Relaxed structures: Cm ScAl3N4(010) [wurtzite (11-20)] on R3m MoS2(0001)

2 cells of ScAl3N4(010) on 13 of MoS2(0001), with [001] along [52-70]; the film is strained by +2.4% and −1.9% in the plane and +0.0% along its normal. The learned potential PET-MAD placed the film on the substrate, for up to three pairs of terminations. DFT then relaxed up to 6 Å on each side of the interface, with the rest of the substrate held and the rest of the film rigid, and the same atoms of each slab alone.

The strained slab of Cm ScAl3N4(010) [wurtzite (11-20)] alone (72 Al, 96 N and 24 Sc atoms), relaxed in r2SCAN+rVV10:
192
Lattice="-3.1776 11.0074 0 -7.9439 -8.2555 0 0 0 32" pbc="T T F"
Sc -8.667 -3.389 6.998
Sc -10.256 2.115 6.999
N -3.961 -3.963 7.064
N -5.549 1.541 7.064
N -8.565 -5.375 7.346
N -10.154 0.129 7.347
N -6.796 -2.926 7.376
N -1.919 -1.602 7.369
N -8.385 2.578 7.376
N -3.508 3.901 7.369
Al -5.677 -4.318 7.487
Al -3.61 -2.248 7.45
Al -7.265 1.186 7.487
Al -5.198 3.256 7.451
Al -2.355 2.518 7.613
Al -3.944 8.022 7.613
N -7.869 -8.038 8.682
N -9.458 -2.534 8.682
Sc -4.678 0.619 8.657
Sc -6.267 6.123 8.657
Al -7.712 -6.181 8.79
N -5.832 -5.654 8.829
Al -6.426 -1.851 8.824
N -4.558 -1.442 8.821
Al -9.301 -0.677 8.79
Al -1.678 -0.415 8.812
N -7.421 -0.15 8.829
Al -8.015 3.653 8.824
N -6.147 4.062 8.821
Al -3.267 5.089 8.812
N -2.686 1.213 8.874
N -4.275 6.717 8.874
N -3.858 -3.963 10.334
Sc -8.619 -3.481 10.304
N -5.447 1.541 10.334
Sc -10.208 2.023 10.304
N -8.479 -5.562 10.434
Al -5.643 -4.553 10.438
N -6.626 -2.894 10.438
Al -3.726 -2.105 10.418
N -1.837 -1.552 10.426
N -10.068 -0.058 10.434
Al -7.232 0.951 10.437
N -8.215 2.61 10.438
Al -5.314 3.399 10.418
N -3.426 3.951 10.426
Al -2.386 2.253 10.477
Al -3.975 7.756 10.477
N -7.816 -8.101 11.968
Al -7.682 -6.242 12
N -5.799 -5.688 12.002
N -9.405 -2.597 11.968
Al -6.352 -1.876 12.009
N -4.497 -1.434 12.005
Al -9.271 -0.738 12
Al -1.649 -0.457 12.014
N -7.387 -0.184 12.002
Sc -4.64 0.64 11.968
N -2.639 1.205 12.031
Al -7.94 3.627 12.009
N -6.086 4.069 12.005
Al -3.237 5.047 12.014
Sc -6.229 6.143 11.968
N -4.228 6.709 12.031
N -8.449 -5.557 13.597
Al -5.63 -4.595 13.596
N -3.868 -3.975 13.597
Sc -8.58 -3.483 13.597
N -6.582 -2.902 13.596
Al -3.727 -2.117 13.598
N -1.838 -1.574 13.596
N -10.038 -0.054 13.597
Al -7.219 0.909 13.596
N -5.456 1.529 13.597
Sc -10.168 2.02 13.597
Al -2.364 2.253 13.596
N -8.171 2.602 13.596
Al -5.316 3.387 13.598
N -3.427 3.93 13.596
Al -3.952 7.757 13.596
N -7.839 -8.102 15.198
Al -7.699 -6.245 15.198
N -5.81 -5.702 15.197
N -9.428 -2.599 15.198
Al -6.336 -1.875 15.197
N -4.477 -1.43 15.198
Al -9.288 -0.741 15.198
Al -1.658 -0.467 15.197
N -7.399 -0.198 15.197
Sc -4.608 0.644 15.198
N -2.61 1.226 15.197
Al -7.924 3.629 15.197
N -6.066 4.074 15.198
Al -3.247 5.037 15.197
Sc -6.197 6.148 15.198
N -4.199 6.729 15.197
N -8.449 -5.557 16.798
Al -5.63 -4.595 16.797
N -3.868 -3.975 16.798
Sc -8.58 -3.483 16.798
N -6.582 -2.902 16.797
Al -3.727 -2.117 16.799
N -1.838 -1.574 16.797
N -10.038 -0.054 16.798
Al -7.219 0.909 16.797
N -5.456 1.529 16.798
Sc -10.168 2.02 16.798
Al -2.364 2.253 16.797
N -8.171 2.602 16.797
Al -5.316 3.387 16.799
N -3.427 3.93 16.797
Al -3.952 7.757 16.797
N -7.839 -8.102 18.399
Al -7.699 -6.245 18.399
N -5.81 -5.702 18.398
N -9.428 -2.599 18.399
Al -6.336 -1.875 18.398
N -4.477 -1.43 18.399
Al -9.288 -0.741 18.399
Al -1.658 -0.467 18.398
N -7.399 -0.198 18.398
Sc -4.608 0.644 18.399
N -2.61 1.226 18.398
Al -7.924 3.629 18.398
N -6.066 4.074 18.399
Al -3.247 5.037 18.398
Sc -6.197 6.148 18.399
N -4.199 6.729 18.398
N -8.449 -5.557 20
Al -5.63 -4.595 19.998
N -3.868 -3.975 19.999
Sc -8.58 -3.483 19.999
N -6.582 -2.902 19.999
Al -3.727 -2.117 20
N -1.838 -1.574 19.998
N -10.038 -0.054 20
Al -7.219 0.909 19.998
N -5.456 1.529 19.999
Sc -10.168 2.02 19.999
Al -2.364 2.253 19.998
N -8.171 2.602 19.999
Al -5.316 3.387 20
N -3.427 3.93 19.998
Al -3.952 7.757 19.998
Al -6.347 -1.867 21.541
Al -7.936 3.637 21.541
N -7.822 -8.107 21.645
Al -7.7 -6.247 21.581
N -5.81 -5.687 21.584
N -9.411 -2.603 21.645
N -4.493 -1.422 21.58
Al -9.288 -0.743 21.581
Al -1.663 -0.442 21.555
N -7.399 -0.183 21.584
N -2.635 1.233 21.564
N -6.082 4.082 21.58
Al -3.252 5.062 21.555
N -4.224 6.736 21.564
Sc -4.63 0.661 21.651
Sc -6.219 6.165 21.651
N -6.637 -2.92 23.137
N -8.226 2.584 23.137
N -8.514 -5.582 23.186
Al -5.637 -4.554 23.186
Al -3.732 -2.06 23.217
N -1.848 -1.533 23.177
N -10.103 -0.078 23.186
Al -7.226 0.949 23.186
Al -2.443 2.268 23.188
Al -5.321 3.443 23.217
N -3.437 3.971 23.177
Al -4.032 7.771 23.188
N -3.876 -3.929 23.302
Sc -8.638 -3.511 23.326
N -5.465 1.575 23.302
Sc -10.226 1.992 23.326
Al -6.309 -1.63 24.408
Al -7.897 3.873 24.408
Al -7.556 -6.391 24.54
Al -9.145 -0.888 24.54
Al -1.69 -0.193 24.517
Al -3.278 5.311 24.517
N -5.864 -5.738 24.64
N -7.453 -0.234 24.64
N -2.811 1.197 24.642
N -4.4 6.701 24.642
N -4.57 -1.284 24.687
N -6.159 4.22 24.687
N -7.912 -8.104 24.916
N -9.5 -2.6 24.916
Sc -4.689 0.707 24.991
Sc -6.277 6.211 24.991
